Relaxed structures from a DFT study of the C54 TiSi2(001) / 6.8 H atoms per nm² / C54 TiSi2(001) junction

They can include metastable forms and reference structures, such as a clean host or a free molecule. Learned potentials proposed many of the starting structures, and made any amorphous part.

The stack (4 H, 60 Si and 30 Ti atoms), relaxed in r2SCAN under constraints:
94
Lattice="8.2279 0 0 -4.1139 7.1682 0 0 0 33" pbc="T T F"
Ti 2.057 1.195 6.5
Si 4.834 1.195 6.5
Si 7.508 1.195 6.5
Ti -2.057 3.584 6.5
Si 0.72 3.584 6.5
Si 3.394 3.584 6.5
Si -3.394 5.973 6.5
Si -0.72 5.973 6.5
Ti 2.057 5.973 6.5
Ti 0 0 8.63
Si 2.777 0 8.63
Si 5.451 0 8.63
Si -1.337 2.389 8.63
Si 1.337 2.389 8.63
Ti 4.114 2.389 8.63
Ti 0 4.779 8.63
Si 2.777 4.779 8.63
Si 5.451 4.779 8.63
Si 3.377 5.937 10.748
Si 0.74 1.198 10.788
Si 3.372 1.196 10.784
Ti 6.17 1.197 10.777
Si -0.739 3.58 10.793
Ti 2.053 3.581 10.761
Si 4.853 3.616 10.756
Ti -2.055 5.977 10.764
Si 0.741 5.975 10.789
Si 2.939 7.13 12.84
Ti 4.125 0.006 12.943
Si 2.741 2.42 12.934
Si 5.311 2.426 12.867
Si 1.323 4.736 12.913
Si -1.32 4.819 12.915
Ti 4.12 4.783 12.932
Si -2.735 7.142 12.942
Ti -0.016 2.378 12.963
H 5.649 0.225 13.964
H 6.757 2.138 14.076
Ti 2.06 6.003 15.042
Si -0.543 0.996 15.146
Ti 2.053 1.208 15.087
Si 4.651 1.262 15.129
Si 3.386 3.566 15.068
Ti 6.158 3.59 15.074
Si 0.701 3.668 15.104
Si -0.688 5.905 15.106
Si -3.393 6.005 15.095
H 5.344 2.505 16.303
Si 3.44 1.121 17.295
Ti 6.191 1.199 17.279
Si 0.617 1.431 17.257
Si -0.658 3.596 17.279
Ti 2.072 3.595 17.304
Si 4.715 3.799 17.324
Si 3.395 5.949 17.255
Ti -2.044 5.979 17.313
Si 0.692 6.043 17.26
H 1.45 0.228 18.312
Ti 0.006 0.028 19.409
Si 5.477 0 19.423
Si -1.332 2.442 19.42
Ti 4.107 2.408 19.416
Ti 0.008 4.812 19.43
Si 2.784 4.824 19.441
Si 2.914 0.013 19.496
Si 1.328 2.44 19.471
Si 5.463 4.768 19.473
Ti 2.065 1.211 21.588
Si 4.861 1.218 21.571
Si 7.496 1.215 21.565
Ti -2.054 3.596 21.596
Si 0.734 3.616 21.582
Si 3.384 3.599 21.57
Si -3.378 6 21.57
Si -0.732 5.965 21.6
Ti 2.063 5.994 21.593
Si 1.343 0.017 23.725
Ti 4.12 0.017 23.725
Si 6.897 0.017 23.725
Ti 0.006 2.407 23.725
Si 2.783 2.407 23.725
Si 5.457 2.407 23.725
Si -1.331 4.796 23.725
Si 1.343 4.796 23.725
Ti 4.12 4.796 23.725
Si 0.726 1.212 25.855
Si 3.4 1.212 25.855
Ti 6.177 1.212 25.855
Si -0.714 3.601 25.855
Ti 2.063 3.601 25.855
Si 4.84 3.601 25.855
Ti -2.051 5.991 25.855
Si 0.726 5.991 25.855
Si 3.4 5.991 25.855

The stack (4 H, 60 Si and 30 Ti atoms), relaxed in r2SCAN under constraints:
94
Lattice="8.2279 0 0 -4.1139 7.1682 0 0 0 33" pbc="T T F"
Ti 2.057 1.195 6.5
Si 4.834 1.195 6.5
Si 7.508 1.195 6.5
Ti -2.057 3.584 6.5
Si 0.72 3.584 6.5
Si 3.394 3.584 6.5
Si -3.394 5.973 6.5
Si -0.72 5.973 6.5
Ti 2.057 5.973 6.5
Ti 0 0 8.63
Si 2.777 0 8.63
Si 5.451 0 8.63
Si -1.337 2.389 8.63
Si 1.337 2.389 8.63
Ti 4.114 2.389 8.63
Ti 0 4.779 8.63
Si 2.777 4.779 8.63
Si 5.451 4.779 8.63
Si 0.728 6.008 10.745
Si 0.739 1.2 10.797
Si 3.373 1.165 10.753
Ti 6.174 1.199 10.762
Si -0.74 3.581 10.791
Ti 2.06 3.581 10.778
Si 4.86 3.582 10.789
Ti -2.059 5.971 10.767
Si 3.386 5.963 10.787
Si 1.225 4.829 12.834
Ti 4.11 0.001 12.925
Si 6.882 0.019 12.883
Si 2.927 2.356 12.864
Si -1.355 4.811 12.94
Si -2.795 7.127 12.922
Ti 0.016 2.406 12.968
Si 5.487 2.354 12.95
Ti 4.107 4.762 12.959
H 1.5 2.648 14.028
H 2.647 4.523 14.046
Si 7.582 0.979 15.043
Ti 2.055 1.211 15.07
Si 4.807 1.206 15.085
Ti -2.039 3.579 15.099
Si 0.537 3.881 15.112
Si -3.397 6.001 15.125
Si -0.732 6.004 15.103
Ti 2.059 5.959 15.056
Si 3.577 3.424 15.171
H -1.1 2.324 16.163
H 1.101 2.447 16.17
Si 0.723 1.121 17.336
Si 3.467 1.123 17.288
Ti 6.194 1.194 17.283
Ti 2.047 3.585 17.269
Si 4.795 3.674 17.322
Si 3.436 5.889 17.278
Ti -2.052 5.978 17.318
Si 0.689 6.056 17.285
Si -0.736 3.646 17.368
Si -1.324 2.403 19.446
Si 1.34 2.368 19.427
Ti 4.123 2.388 19.431
Ti 0.018 4.796 19.445
Si 2.783 4.788 19.438
Si 1.341 7.157 19.444
Ti 4.108 7.154 19.441
Si 2.798 0.022 19.45
Si 5.447 4.771 19.464
Ti 2.062 1.199 21.593
Si 4.853 1.202 21.578
Si 7.499 1.19 21.581
Ti -2.05 3.584 21.596
Si 0.746 3.586 21.577
Si 3.387 3.579 21.577
Si -3.374 5.981 21.586
Si -0.731 5.974 21.584
Ti 2.062 5.973 21.594
Si 1.344 0.001 23.729
Ti 4.121 0.001 23.729
Si 6.898 0.001 23.729
Ti 0.007 2.39 23.729
Si 2.784 2.39 23.729
Si 5.458 2.39 23.729
Si -1.33 4.779 23.729
Si 1.344 4.779 23.729
Ti 4.121 4.779 23.729
Si 0.727 1.195 25.86
Si 3.401 1.195 25.86
Ti 6.178 1.195 25.86
Si -0.713 3.585 25.86
Ti 2.064 3.585 25.86
Si 4.841 3.585 25.86
Ti -2.05 5.974 25.86
Si 0.727 5.974 25.86
Si 3.401 5.974 25.86

The stack (4 H, 60 Si and 30 Ti atoms), relaxed in r2SCAN under constraints:
94
Lattice="8.2279 0 0 -4.1139 7.1682 0 0 0 33" pbc="T T F"
Ti 2.057 1.195 6.5
Si 4.834 1.195 6.5
Si 7.508 1.195 6.5
Ti -2.057 3.584 6.5
Si 0.72 3.584 6.5
Si 3.394 3.584 6.5
Si -3.394 5.973 6.5
Si -0.72 5.973 6.5
Ti 2.057 5.973 6.5
Ti 0 0 8.63
Si 2.777 0 8.63
Si 5.451 0 8.63
Si -1.337 2.389 8.63
Si 1.337 2.389 8.63
Ti 4.114 2.389 8.63
Ti 0 4.779 8.63
Si 2.777 4.779 8.63
Si 5.451 4.779 8.63
Ti -2.066 5.985 10.749
Si 0.74 1.204 10.769
Si 3.384 1.185 10.779
Ti 6.175 1.195 10.764
Si -0.739 3.591 10.793
Ti 2.058 3.583 10.767
Si 4.849 3.584 10.78
Si 0.736 5.979 10.783
Si 3.377 5.966 10.784
Si 6.904 0.013 12.921
Si 5.427 2.345 12.914
Ti 0.005 2.371 12.938
Si 2.803 2.394 12.905
Si 1.389 4.771 12.915
Ti 4.126 4.773 12.932
Si -1.418 4.89 12.883
Si -2.799 7.162 12.909
Ti 0.009 7.163 12.937
H -0.583 3.769 13.959
Ti 2.07 1.19 15.047
Ti -2.039 3.58 15.044
Si 7.561 1.097 15.094
Si 4.807 1.263 15.094
Si 0.81 3.52 15.086
Si 3.48 3.488 15.061
Si -3.415 6.038 15.074
Si -0.724 5.973 15.059
Ti 2.062 5.969 15.089
H 1.212 4.895 16.286
Si 3.396 1.191 17.248
Si -0.627 3.482 17.224
Si 4.757 3.778 17.214
Si 0.718 1.238 17.254
Ti 6.205 1.186 17.303
Ti 2.117 3.582 17.303
Ti -2.011 5.965 17.28
Si 3.519 5.982 17.251
Si 0.568 6.26 17.264
H 5.603 2.608 18.308
H 1.535 4.977 18.368
Ti 0.028 0.01 19.423
Si 2.807 0.03 19.431
Si 1.379 2.34 19.431
Ti 4.144 2.411 19.405
Si -2.716 4.804 19.443
Ti 0.025 4.782 19.389
Si 5.476 0.008 19.483
Si -1.173 2.391 19.481
Si 2.963 4.804 19.471
Ti 2.084 1.186 21.592
Si 4.871 1.205 21.572
Si 7.516 1.169 21.593
Ti -2.024 3.576 21.582
Si 0.774 3.584 21.561
Si 3.397 3.559 21.588
Si -3.346 5.978 21.578
Si -0.704 5.966 21.562
Ti 2.088 5.961 21.586
Ti 0.031 2.382 23.722
Si 2.808 2.382 23.722
Si 5.482 2.382 23.722
Si -1.306 4.771 23.722
Si 1.368 4.771 23.722
Ti 4.145 4.771 23.722
Si -2.746 7.161 23.722
Ti 0.031 7.161 23.722
Si 2.808 7.161 23.722
Si 0.751 1.187 25.852
Si 3.425 1.187 25.852
Ti 6.202 1.187 25.852
Si -0.689 3.577 25.852
Ti 2.088 3.577 25.852
Si 4.865 3.577 25.852
Ti -2.026 5.966 25.852
Si 0.751 5.966 25.852
Si 3.425 5.966 25.852

One of the parted halves (4 H, 36 Si and 18 Ti atoms), relaxed in r2SCAN with the first 18 atoms held:
58
Lattice="8.2279 0 0 -4.1139 7.1682 0 0 0 33" pbc="T T F"
Ti 0.002 2.386 23.725
Si 2.779 2.386 23.725
Si 5.453 2.386 23.725
Si -1.335 4.776 23.725
Si 1.339 4.776 23.725
Ti 4.116 4.776 23.725
Si -2.775 7.165 23.725
Ti 0.002 7.165 23.725
Si 2.779 7.165 23.725
Si 0.722 1.192 25.856
Si 3.396 1.192 25.856
Ti 6.173 1.192 25.856
Si -0.718 3.581 25.856
Ti 2.059 3.581 25.856
Si 4.836 3.581 25.856
Ti -2.055 5.97 25.856
Si 0.722 5.97 25.856
Si 3.396 5.97 25.856
H 5.574 2.091 13.903
H 1.541 4.397 13.928
H -2.595 4.861 13.851
H -2.571 6.932 13.9
Si -3.36 5.879 14.932
Ti 2.069 1.12 15.107
Si 4.801 1.284 15.086
Ti -2.02 3.563 15.105
Si 0.698 3.596 15.094
Ti 2.099 5.879 15.104
Si 7.592 1.005 15.219
Si 3.425 3.475 15.225
Si -0.542 5.828 15.243
Ti -2.078 5.967 17.237
Si 0.676 1.216 17.277
Si 3.404 1.154 17.295
Ti 6.153 1.192 17.29
Si -0.717 3.545 17.296
Ti 2.035 3.578 17.311
Si 4.768 3.625 17.282
Si 3.408 5.931 17.293
Si 0.713 6.01 17.306
Si 2.782 0.001 19.425
Si -1.331 2.403 19.442
Ti 4.112 2.379 19.435
Ti 0.002 4.763 19.432
Si 2.795 4.796 19.448
Si 5.444 4.764 19.432
Ti 4.107 7.16 19.43
Si 1.323 2.365 19.454
Si 1.324 7.157 19.453
Ti 2.062 1.187 21.59
Si 4.847 1.2 21.58
Si 7.494 1.188 21.577
Ti -2.054 3.583 21.591
Si 0.737 3.584 21.58
Si 3.379 3.578 21.576
Si -3.376 5.975 21.574
Si -0.734 5.965 21.573
Ti 2.059 5.97 21.594

One of the parted halves (1 H, 24 Si and 12 Ti atoms), relaxed in r2SCAN with the first 18 atoms held:
37
Lattice="8.2279 0 0 -4.1139 7.1682 0 0 0 33" pbc="T T F"
Ti 2.057 1.195 6.5
Si 4.834 1.195 6.5
Si 7.508 1.195 6.5
Ti -2.057 3.584 6.5
Si 0.72 3.584 6.5
Si 3.394 3.584 6.5
Si -3.394 5.973 6.5
Si -0.72 5.973 6.5
Ti 2.057 5.973 6.5
Ti 0 0 8.63
Si 2.777 0 8.63
Si 5.451 0 8.63
Si -1.337 2.389 8.63
Si 1.337 2.389 8.63
Ti 4.114 2.389 8.63
Ti 0 4.779 8.63
Si 2.777 4.779 8.63
Si 5.451 4.779 8.63
Ti 6.17 1.2 10.746
Si 0.723 1.192 10.782
Si 3.41 1.176 10.753
Si -0.701 3.574 10.771
Ti 2.077 3.595 10.846
Si 4.846 3.558 10.792
Ti -2.057 5.964 10.822
Si 0.722 5.972 10.758
Si 3.378 6.015 10.828
Si 2.818 2.206 12.85
Si 1.176 0.051 12.908
Ti 0.007 2.386 12.908
Si 5.461 2.354 12.925
Si -1.285 4.647 12.875
Ti 4.099 4.714 12.933
Ti -0.004 7.133 12.882
Si 6.76 0.133 12.969
Si 1.478 4.954 12.966
H 2.583 4.636 14.167

One of the parted halves (3 H, 36 Si and 18 Ti atoms), relaxed in r2SCAN with the first 18 atoms held:
57
Lattice="8.2279 0 0 -4.1139 7.1682 0 0 0 33" pbc="T T F"
Ti 0.002 2.386 23.725
Si 2.779 2.386 23.725
Si 5.453 2.386 23.725
Si -1.335 4.776 23.725
Si 1.339 4.776 23.725
Ti 4.116 4.776 23.725
Si -2.775 7.165 23.725
Ti 0.002 7.165 23.725
Si 2.779 7.165 23.725
Si 0.722 1.192 25.856
Si 3.396 1.192 25.856
Ti 6.173 1.192 25.856
Si -0.718 3.581 25.856
Ti 2.059 3.581 25.856
Si 4.836 3.581 25.856
Ti -2.055 5.97 25.856
Si 0.722 5.97 25.856
Si 3.396 5.97 25.856
H 1.499 4.515 13.928
H -2.597 5.09 13.898
H 2.741 2.625 13.971
Si 7.538 1.118 15.104
Ti 2.052 1.223 15.092
Si 5.024 1.256 15.082
Ti -2.024 3.634 15.109
Si 0.605 3.772 15.13
Ti 2.077 5.919 15.103
Si 4.782 5.89 15.062
Si 3.495 3.493 15.158
Si -0.602 6.007 15.242
Si 3.483 1.168 17.224
Si 0.686 1.241 17.254
Ti 6.202 1.177 17.339
Si -0.708 3.545 17.313
Ti 2.059 3.565 17.263
Si 4.831 3.615 17.302
Si 3.42 5.911 17.288
Ti -2.077 5.983 17.275
Si 0.707 6.006 17.309
Si 2.789 0.027 19.413
Si 1.349 2.366 19.432
Ti 4.122 2.379 19.43
Ti 0.001 4.776 19.44
Si 2.783 4.781 19.44
Si 5.446 4.76 19.441
Ti 4.114 7.165 19.41
Si -1.317 2.408 19.46
Si 1.316 7.145 19.462
Ti 2.064 1.19 21.588
Si 4.854 1.198 21.582
Si 7.502 1.181 21.577
Ti -2.054 3.585 21.594
Si 0.741 3.579 21.574
Si 3.384 3.576 21.573
Si -3.376 5.979 21.572
Si -0.743 5.974 21.571
Ti 2.058 5.965 21.595

One of the parted halves (4 H, 24 Si and 12 Ti atoms), relaxed in r2SCAN with the first 18 atoms held:
40
Lattice="8.2279 0 0 -4.1139 7.1682 0 0 0 33" pbc="T T F"
Ti 2.057 1.195 6.5
Si 4.834 1.195 6.5
Si 7.508 1.195 6.5
Ti -2.057 3.584 6.5
Si 0.72 3.584 6.5
Si 3.394 3.584 6.5
Si -3.394 5.973 6.5
Si -0.72 5.973 6.5
Ti 2.057 5.973 6.5
Ti 0 0 8.63
Si 2.777 0 8.63
Si 5.451 0 8.63
Si -1.337 2.389 8.63
Si 1.337 2.389 8.63
Ti 4.114 2.389 8.63
Ti 0 4.779 8.63
Si 2.777 4.779 8.63
Si 5.451 4.779 8.63
Si 0.706 1.194 10.784
Si 3.385 1.194 10.768
Ti 6.148 1.2 10.799
Si -0.715 3.57 10.765
Ti 2.056 3.585 10.778
Si 4.812 3.593 10.76
Ti -2.077 5.986 10.837
Si 0.724 5.957 10.781
Si 3.382 5.998 10.814
Si 2.832 2.326 12.829
Si 5.46 2.548 12.849
Si -1.159 4.732 12.816
Ti 0.078 2.379 12.923
Ti 4.143 4.821 12.91
Ti 0.008 7.142 12.919
Si 6.801 0.097 13.022
Si 1.422 4.721 12.988
Si 1.455 0.01 13.128
H 1.089 3.592 14.135
H -3.202 5.962 14.124
H 5.658 0.242 14.17
H -1.396 6.971 14.197

One of the parted halves (36 Si and 18 Ti atoms), relaxed in r2SCAN with the first 18 atoms held:
54
Lattice="8.2279 0 0 -4.1139 7.1682 0 0 0 33" pbc="T T F"
Ti 0.002 2.386 23.725
Si 2.779 2.386 23.725
Si 5.453 2.386 23.725
Si -1.335 4.776 23.725
Si 1.339 4.776 23.725
Ti 4.116 4.776 23.725
Si -2.775 7.165 23.725
Ti 0.002 7.165 23.725
Si 2.779 7.165 23.725
Si 0.722 1.192 25.856
Si 3.396 1.192 25.856
Ti 6.173 1.192 25.856
Si -0.718 3.581 25.856
Ti 2.059 3.581 25.856
Si 4.836 3.581 25.856
Ti -2.055 5.97 25.856
Si 0.722 5.97 25.856
Si 3.396 5.97 25.856
Ti 2.057 1.193 15.075
Si 4.807 1.227 15.133
Si 7.535 1.156 15.131
Si 3.443 3.54 15.138
Ti -2.056 3.583 15.073
Si 0.673 3.618 15.138
Si -0.683 5.936 15.136
Si -3.433 6.011 15.135
Ti 2.058 5.968 15.074
Si 3.434 1.143 17.266
Si 0.68 1.242 17.265
Ti 6.172 1.191 17.311
Si -0.684 3.531 17.269
Ti 2.058 3.58 17.305
Si 4.799 3.634 17.268
Si 3.434 5.918 17.266
Ti -2.057 5.973 17.308
Si 0.683 6.021 17.267
Si 2.788 0.023 19.445
Si -1.325 2.411 19.446
Si 1.329 2.361 19.443
Ti 4.116 2.387 19.417
Ti 0.001 4.776 19.417
Si 2.788 4.799 19.444
Si 5.441 4.752 19.446
Si 1.328 7.139 19.446
Ti 4.115 7.165 19.418
Ti 2.059 1.192 21.597
Si 4.853 1.197 21.572
Si 7.493 1.186 21.572
Ti -2.055 3.581 21.598
Si 0.739 3.586 21.571
Si 3.379 3.575 21.572
Si -3.376 5.976 21.572
Si -0.736 5.966 21.572
Ti 2.059 5.97 21.597

One of the parted halves (1 H, 36 Si and 18 Ti atoms), relaxed in r2SCAN with the first 18 atoms held:
55
Lattice="8.2279 0 0 -4.1139 7.1682 0 0 0 33" pbc="T T F"
Ti 2.057 1.195 6.5
Si 4.834 1.195 6.5
Si 7.508 1.195 6.5
Ti -2.057 3.584 6.5
Si 0.72 3.584 6.5
Si 3.394 3.584 6.5
Si -3.394 5.973 6.5
Si -0.72 5.973 6.5
Ti 2.057 5.973 6.5
Ti 0 0 8.63
Si 2.777 0 8.63
Si 5.451 0 8.63
Si -1.337 2.389 8.63
Si 1.337 2.389 8.63
Ti 4.114 2.389 8.63
Ti 0 4.779 8.63
Si 2.777 4.779 8.63
Si 5.451 4.779 8.63
Si 0.739 1.197 10.784
Si 3.375 1.193 10.788
Ti 6.17 1.197 10.758
Si -0.742 3.583 10.782
Ti 2.056 3.579 10.761
Si 4.845 3.597 10.781
Ti -2.057 5.978 10.764
Si 0.739 5.975 10.784
Si 3.383 5.962 10.778
Si 6.91 0.013 12.885
Ti -0.004 2.397 12.926
Si 2.776 2.406 12.931
Si 5.435 2.375 12.901
Si 1.324 4.745 12.906
Si -1.322 4.817 12.919
Ti 4.115 4.78 12.944
Si -2.769 7.157 12.931
Ti 0.006 7.167 12.936
Si 7.524 1.149 15.042
Ti -2.055 3.591 15.044
Ti 2.079 5.957 15.02
Ti 2.066 1.199 15.112
Si 4.838 1.25 15.053
Si 3.444 3.533 15.102
Si 0.672 3.619 15.092
Si -0.655 5.927 15.108
Si -3.424 6.027 15.089
Si 0.518 1.344 17.131
Ti 6.161 1.197 17.244
Si 0.827 6.014 17.24
Si 3.435 5.952 17.207
Si 3.527 1.014 17.255
Si -0.75 3.636 17.265
Ti 2.066 3.604 17.25
Si 4.851 3.677 17.26
Ti -2.08 6.034 17.286
H 2.724 0.252 18.477

One of the parted halves (3 H, 24 Si and 12 Ti atoms), relaxed in r2SCAN with the first 18 atoms held:
39
Lattice="8.2279 0 0 -4.1139 7.1682 0 0 0 33" pbc="T T F"
Ti 0.002 2.386 23.725
Si 2.779 2.386 23.725
Si 5.453 2.386 23.725
Si -1.335 4.776 23.725
Si 1.339 4.776 23.725
Ti 4.116 4.776 23.725
Si -2.775 7.165 23.725
Ti 0.002 7.165 23.725
Si 2.779 7.165 23.725
Si 0.722 1.192 25.856
Si 3.396 1.192 25.856
Ti 6.173 1.192 25.856
Si -0.718 3.581 25.856
Ti 2.059 3.581 25.856
Si 4.836 3.581 25.856
Ti -2.055 5.97 25.856
Si 0.722 5.97 25.856
Si 3.396 5.97 25.856
H 3.33 1.136 18.229
H 0.951 1.247 18.217
H 5.653 2.559 18.219
Ti 0.034 0.045 19.421
Si 3.06 0.033 19.429
Si 1.184 2.398 19.404
Si 6.781 2.367 19.398
Ti 4.084 2.477 19.398
Si 2.8 4.834 19.436
Si 1.516 6.978 19.37
Ti -0.004 4.78 19.471
Si 5.399 4.912 19.494
Si 4.865 1.139 21.498
Ti 2.063 1.206 21.51
Ti 6.141 3.581 21.543
Si 7.488 1.206 21.573
Si 0.706 3.588 21.59
Si 3.359 3.597 21.57
Si -3.397 6.003 21.585
Si -0.713 5.954 21.603
Ti 2.056 5.966 21.623

One of the parted halves (1 H, 24 Si and 12 Ti atoms), relaxed in r2SCAN with the first 18 atoms held:
37
Lattice="8.2279 0 0 -4.1139 7.1682 0 0 0 33" pbc="T T F"
Ti 2.057 1.195 6.5
Si 4.834 1.195 6.5
Si 7.508 1.195 6.5
Ti -2.057 3.584 6.5
Si 0.72 3.584 6.5
Si 3.394 3.584 6.5
Si -3.394 5.973 6.5
Si -0.72 5.973 6.5
Ti 2.057 5.973 6.5
Ti 0 0 8.63
Si 2.777 0 8.63
Si 5.451 0 8.63
Si -1.337 2.389 8.63
Si 1.337 2.389 8.63
Ti 4.114 2.389 8.63
Ti 0 4.779 8.63
Si 2.777 4.779 8.63
Si 5.451 4.779 8.63
Ti 2.049 3.591 10.745
Si 0.715 1.196 10.772
Si 3.37 1.234 10.837
Ti 6.162 1.188 10.845
Si -0.732 3.575 10.777
Si 4.84 3.591 10.761
Ti -2.048 5.978 10.816
Si 0.735 5.952 10.786
Si 3.41 5.957 10.752
Si 1.384 0.165 12.903
Ti -0.008 2.396 12.903
Si -1.209 4.724 12.89
Si 1.39 4.775 12.918
Ti 4.153 4.757 12.882
Si 2.933 7.044 12.855
Ti 0.061 7.143 12.932
Si 5.256 2.37 12.963
Si 2.684 2.573 12.973
H 4.971 1.265 14.157

One of the parted halves (3 H, 36 Si and 18 Ti atoms), relaxed in r2SCAN with the first 18 atoms held:
57
Lattice="8.2279 0 0 -4.1139 7.1682 0 0 0 33" pbc="T T F"
Ti 0.002 2.386 23.725
Si 2.779 2.386 23.725
Si 5.453 2.386 23.725
Si -1.335 4.776 23.725
Si 1.339 4.776 23.725
Ti 4.116 4.776 23.725
Si -2.775 7.165 23.725
Ti 0.002 7.165 23.725
Si 2.779 7.165 23.725
Si 0.722 1.192 25.856
Si 3.396 1.192 25.856
Ti 6.173 1.192 25.856
Si -0.718 3.581 25.856
Ti 2.059 3.581 25.856
Si 4.836 3.581 25.856
Ti -2.055 5.97 25.856
Si 0.722 5.97 25.856
Si 3.396 5.97 25.856
H 6.78 0.33 13.925
H 2.593 2.764 13.905
H -2.606 5.125 13.916
Si -0.61 1.136 15.094
Ti 2.071 1.275 15.11
Si 3.342 3.629 15.068
Ti -2.06 3.664 15.113
Si -3.314 6.043 15.073
Ti 2.107 6.056 15.103
Si 4.751 1.442 15.222
Si 0.54 3.817 15.217
Si -0.503 6.178 15.238
Si 0.727 1.24 17.282
Si 3.444 1.173 17.291
Ti 6.203 1.184 17.285
Si -0.697 3.541 17.306
Ti 2.056 3.582 17.283
Si 4.807 3.622 17.283
Si 3.458 5.918 17.265
Ti -2.027 5.956 17.283
Si 0.747 6.001 17.322
Ti 0.008 0 19.417
Si 2.791 0.012 19.439
Si 1.337 2.372 19.44
Ti 4.119 2.398 19.436
Ti 0 4.782 19.433
Si 2.796 4.798 19.437
Si 5.44 4.752 19.44
Si -1.324 2.392 19.456
Si 1.338 7.163 19.454
Ti 2.06 1.192 21.59
Si 4.851 1.197 21.58
Si 7.499 1.183 21.577
Ti -2.056 3.581 21.594
Si 0.737 3.588 21.576
Si 3.379 3.578 21.576
Si -3.375 5.976 21.572
Si -0.734 5.965 21.578
Ti 2.058 5.97 21.593

One of the parted halves (36 Si and 18 Ti atoms), relaxed in r2SCAN with the first 18 atoms held:
54
Lattice="8.2279 0 0 -4.1139 7.1682 0 0 0 33" pbc="T T F"
Ti 2.057 1.195 6.5
Si 4.834 1.195 6.5
Si 7.508 1.195 6.5
Ti -2.057 3.584 6.5
Si 0.72 3.584 6.5
Si 3.394 3.584 6.5
Si -3.394 5.973 6.5
Si -0.72 5.973 6.5
Ti 2.057 5.973 6.5
Ti 0 0 8.63
Si 2.777 0 8.63
Si 5.451 0 8.63
Si -1.337 2.389 8.63
Si 1.337 2.389 8.63
Ti 4.114 2.389 8.63
Ti 0 4.779 8.63
Si 2.777 4.779 8.63
Si 5.451 4.779 8.63
Si 0.737 1.2 10.784
Si 3.377 1.189 10.784
Ti 6.171 1.195 10.759
Si -0.737 3.579 10.784
Ti 2.057 3.584 10.759
Si 4.851 3.59 10.784
Ti -2.057 5.974 10.759
Si 0.737 5.979 10.784
Si 3.377 5.968 10.784
Ti 4.114 0 12.938
Si 6.901 0.025 12.91
Ti -0.001 2.389 12.938
Si 2.787 2.414 12.912
Si 5.44 2.365 12.911
Si -1.327 4.804 12.911
Si 1.327 4.753 12.911
Ti 4.114 4.779 12.938
Si -2.787 7.143 12.912
Ti 2.057 1.194 15.05
Ti -2.058 3.585 15.048
Ti 2.057 5.973 15.047
Si 7.545 1.144 15.088
Si 4.797 1.246 15.088
Si 3.432 3.533 15.089
Si 0.682 3.634 15.089
Si -0.681 5.924 15.089
Si -3.433 6.024 15.09
Si 0.676 1.232 17.22
Si 3.438 1.157 17.22
Si -0.684 3.548 17.222
Si 4.796 3.621 17.222
Si 3.426 5.938 17.223
Si 0.688 6.008 17.223
Ti 6.171 1.195 17.282
Ti 2.057 3.582 17.281
Ti -2.057 5.974 17.28

One of the parted halves (4 H, 24 Si and 12 Ti atoms), relaxed in r2SCAN with the first 18 atoms held:
40
Lattice="8.2279 0 0 -4.1139 7.1682 0 0 0 33" pbc="T T F"
Ti 0.002 2.386 23.725
Si 2.779 2.386 23.725
Si 5.453 2.386 23.725
Si -1.335 4.776 23.725
Si 1.339 4.776 23.725
Ti 4.116 4.776 23.725
Si -2.775 7.165 23.725
Ti 0.002 7.165 23.725
Si 2.779 7.165 23.725
Si 0.722 1.192 25.856
Si 3.396 1.192 25.856
Ti 6.173 1.192 25.856
Si -0.718 3.581 25.856
Ti 2.059 3.581 25.856
Si 4.836 3.581 25.856
Ti -2.055 5.97 25.856
Si 0.722 5.97 25.856
Si 3.396 5.97 25.856
H 5.039 3.378 18.17
H -1.388 4.385 18.207
H 3.393 1.038 18.309
H 0.576 1.494 18.417
Si 1.695 6.509 18.74
Si 5.53 4.578 19.206
Si 2.862 0.004 19.441
Ti 0.008 4.783 19.421
Ti -3.971 7.036 19.434
Si 1.316 2.414 19.502
Ti 4.011 2.437 19.47
Si 2.966 4.729 19.497
Si 6.252 1.371 19.834
Ti 6.177 3.563 21.525
Ti 2.05 6.008 21.51
Si -0.515 1.114 21.631
Ti 2.091 1.187 21.566
Si 4.728 1.21 21.641
Si 0.679 3.578 21.568
Si 3.369 3.619 21.62
Si -3.337 5.925 21.586
Si -0.719 5.956 21.552
